Relaxed structures: F-43m GaAs(100) on I-42m Cu2CdGeSe4(001)

2 cells of GaAs(100) on 1 of Cu2CdGeSe4(001), with [001] along [100]; the film is strained by +1.8% and +1.8% in the plane and −1.7% along its normal. The learned potential PET-MAD placed the film on the substrate, for up to three pairs of terminations. DFT then relaxed up to 6 Å on each side of the interface, with the rest of the substrate held and the rest of the film rigid, and the same atoms of each slab alone.

The strained slab of F-43m GaAs(100) alone (16 As and 16 Ga atoms), relaxed in r2SCAN+rVV10:
32
Lattice="5.754 0 0 0 5.754 0 0 0 33.6" pbc="T T F"
Ga 2.864 0.007 6.83
As 4.483 1.626 6.952
As 1.244 4.142 6.953
Ga 5.74 0.006 8.45
Ga 2.864 2.884 8.45
As 1.423 1.446 9.863
As 4.304 4.319 9.863
Ga 2.864 0.006 11.247
Ga 5.741 2.883 11.25
As 4.303 1.444 12.637
As 1.426 4.321 12.637
Ga 5.742 0.005 14.025
Ga 2.865 2.882 14.025
As 1.426 1.444 15.413
As 4.303 4.321 15.413
Ga 2.865 0.005 16.802
Ga 5.742 2.882 16.802
As 4.303 1.444 18.19
As 1.426 4.321 18.19
Ga 5.742 0.005 19.578
Ga 2.865 2.882 19.578
As 1.426 1.444 20.966
As 4.303 4.321 20.966
Ga 2.865 0.005 22.355
Ga 5.742 2.882 22.355
As 4.303 1.442 23.733
As 1.429 4.322 23.733
Ga 5.739 0.001 25.155
Ga 2.865 2.879 25.158
As 1.604 1.257 26.639
As 4.119 4.503 26.642
Ga 5.734 2.876 26.723

The interface (16 As, 4 Cd, 8 Cu, 16 Ga, 4 Ge and 16 Se atoms), relaxed in r2SCAN+rVV10:
64
Lattice="5.754 0 0 0 5.754 0 0 0 60.48" pbc="T T F"
Cu 2.879 0.012 7.936
Se 4.601 1.435 7.991
Se 1.166 4.33 7.989
Cd 2.874 2.876 9.444
Ge 5.753 5.752 9.517
Se 1.338 1.329 11.005
Se 4.413 4.424 11.005
Cu 2.877 0 12.255
Cu 0 2.877 12.255
Se 4.204 1.55 13.518
Se 1.55 4.204 13.518
Cd 0 0 15.014
Ge 2.877 2.877 15.014
Se 1.55 1.55 16.51
Se 4.204 4.204 16.51
Cu 2.877 0 17.773
Cu 0 2.877 17.773
Se 4.427 1.327 19.037
Se 1.327 4.427 19.037
Ge 0 0 20.533
Cd 2.877 2.877 20.533
Se 1.327 1.327 22.029
Se 4.427 4.427 22.029
Cu 5.751 2.874 23.297
Cu 2.874 5.752 23.303
Se 1.542 4.202 24.544
Se 4.224 1.531 24.554
Ge 2.884 2.865 26.035
Cd 5.738 5.728 26.114
Se 1.656 1.473 27.522
Se 4.104 4.216 27.584
Cu 0.347 3.259 28.299
As 1.383 4.784 29.764
Ga 5.578 5.417 31.426
Ga 1.99 3.26 31.465
As 0.889 1.483 32.737
As 3.829 4.308 32.742
Ga 2.41 0.071 34.109
Ga 5.264 2.921 34.186
As 3.824 1.481 35.547
As 0.97 4.381 35.527
Ga 5.268 0.047 36.925
Ga 2.391 2.924 36.925
As 0.952 1.486 38.313
As 3.829 4.363 38.313
Ga 2.391 0.047 39.701
Ga 5.268 2.924 39.701
As 3.829 1.486 41.09
As 0.952 4.363 41.09
Ga 5.268 0.047 42.478
Ga 2.391 2.924 42.478
As 0.952 1.486 43.866
As 3.829 4.363 43.866
Ga 2.391 0.047 45.255
Ga 5.268 2.924 45.255
As 3.829 1.486 46.643
As 0.952 4.363 46.643
Ga 5.281 0.029 48.031
Ga 2.372 2.938 48.038
As 0.948 1.482 49.443
As 3.828 4.364 49.442
Ga 2.758 0.412 50.733
Ga 4.895 2.551 50.73
As 3.785 1.528 52.507

The strained slab of F-43m GaAs(100) alone (16 As and 16 Ga atoms), relaxed in r2SCAN+rVV10:
32
Lattice="5.754 0 0 0 5.754 0 0 0 35.84" pbc="T T F"
As 1.018 4.424 6.498
Ga 2.024 3.315 8.27
Ga 5.664 5.429 8.27
As 0.964 1.501 9.568
As 3.85 4.369 9.568
Ga 2.428 0.078 10.973
Ga 5.276 2.927 10.984
As 3.85 1.5 12.38
As 0.977 4.38 12.361
Ga 5.29 0.062 13.756
Ga 2.413 2.939 13.756
As 0.975 1.501 15.144
As 3.852 4.378 15.144
Ga 2.413 0.062 16.532
Ga 5.29 2.939 16.532
As 3.852 1.501 17.921
As 0.975 4.378 17.921
Ga 5.29 0.062 19.309
Ga 2.413 2.939 19.309
As 0.975 1.501 20.697
As 3.852 4.378 20.697
Ga 2.413 0.062 22.085
Ga 5.29 2.939 22.085
As 3.852 1.501 23.474
As 0.975 4.378 23.474
Ga 5.303 0.044 24.862
Ga 2.394 2.954 24.869
As 0.97 1.497 26.274
As 3.851 4.379 26.273
Ga 2.78 0.428 27.564
Ga 4.917 2.567 27.561
As 3.807 1.543 29.338
